Relaxed structures: Pm-3m HfIr3(111) on P4/mmm CoPt(101)

1 cell of HfIr3(111) on 2 of CoPt(101), with [1-10] along [1-1-1]; the film is strained by −3.8% and −4.9% in the plane and +1.8% along its normal. The learned potential PET-MAD placed the film on the substrate, for up to three pairs of terminations. DFT then relaxed up to 6 Å on each side of the interface, with the rest of the substrate held and the rest of the film rigid, and the same atoms of each slab alone.

The interface (12 Co, 6 Hf, 18 Ir and 12 Pt atoms), relaxed in r2SCAN+rVV10:
48
Lattice="2.6719 4.573 0 -2.6719 4.573 0 0 0 38.4" pbc="T T F"
Co 0 1.34 6.923
Pt -1.336 3.627 6.923
Pt 1.336 3.627 6.923
Co 0 5.913 6.923
Co 0 2.901 9.091
Pt -1.336 5.188 9.091
Pt 1.336 5.188 9.091
Co 0 7.474 9.091
Co 0 4.463 11.26
Pt -1.336 6.749 11.26
Pt 1.336 6.749 11.26
Co 0 9.036 11.26
Co -0.002 1.446 13.423
Pt -1.335 3.735 13.415
Pt 1.336 3.732 13.417
Co 0.003 6.018 13.437
Co -0.001 3.005 15.546
Pt -1.34 5.288 15.593
Pt 1.339 5.286 15.595
Co 0.001 7.578 15.57
Pt -1.333 2.33 17.72
Pt 1.332 2.331 17.719
Co -0.001 4.568 17.738
Co 0 0.02 17.822
Ir -1.345 3.879 19.948
Ir 1.344 3.879 19.948
Ir 0 1.575 20.015
Hf -0.001 6.148 20.066
Hf 0 3.122 22.319
Ir -1.337 5.405 22.312
Ir 1.337 5.405 22.312
Ir 0 7.695 22.32
Hf 0 0.083 24.634
Ir -1.336 2.37 24.628
Ir 1.336 2.37 24.628
Ir 0 4.655 24.624
Ir 0 1.622 26.95
Ir -1.337 3.905 26.949
Hf 0 6.192 26.95
Ir 1.336 3.908 26.95
Hf 0 3.154 29.247
Ir -1.336 5.44 29.248
Ir 1.338 5.438 29.246
Ir 0.001 7.726 29.245
Hf 0.001 0.115 31.522
Ir -1.323 2.407 31.521
Ir 1.332 2.405 31.521
Ir 0.003 4.682 31.518

The strained slab of Pm-3m HfIr3(111) alone (6 Hf and 18 Ir atoms), relaxed in r2SCAN+rVV10:
24
Lattice="2.6719 4.573 0 -2.6719 4.573 0 0 0 25.6" pbc="T T F"
Hf 0 6.133 6.93
Ir 0 1.551 7.077
Ir -1.312 3.826 7.058
Ir 1.312 3.826 7.058
Hf 0 3.099 9.347
Ir -1.323 5.391 9.309
Ir 1.323 5.391 9.309
Ir 0 7.662 9.3
Hf 0 0.064 11.628
Ir -1.339 2.349 11.632
Ir 1.339 2.349 11.631
Ir 0 4.637 11.632
Ir 0 1.605 13.952
Ir -1.337 3.889 13.952
Ir 1.335 3.891 13.953
Hf 0 6.176 13.952
Hf 0 3.138 16.249
Ir 1.338 5.422 16.248
Ir 0.001 7.71 16.248
Ir -1.336 5.423 16.25
Hf 0.001 0.099 18.525
Ir -1.323 2.391 18.523
Ir 1.332 2.389 18.523
Ir 0.002 4.666 18.521
